Relaxed crystal structures

CaMg2F6 (I4/mmm), relaxed in r2SCAN:
{"group": "I4/mmm", "cell": {"a": 3.593, "c": 15.469}, "sites": [["Ca", "2a", 0, 0, 0], ["Mg", "4e", 0, 0, 0.3287], ["F", "8g", 0, 0.5, 0.0918], ["F", "4d", 0, 0.5, 0.25]]}
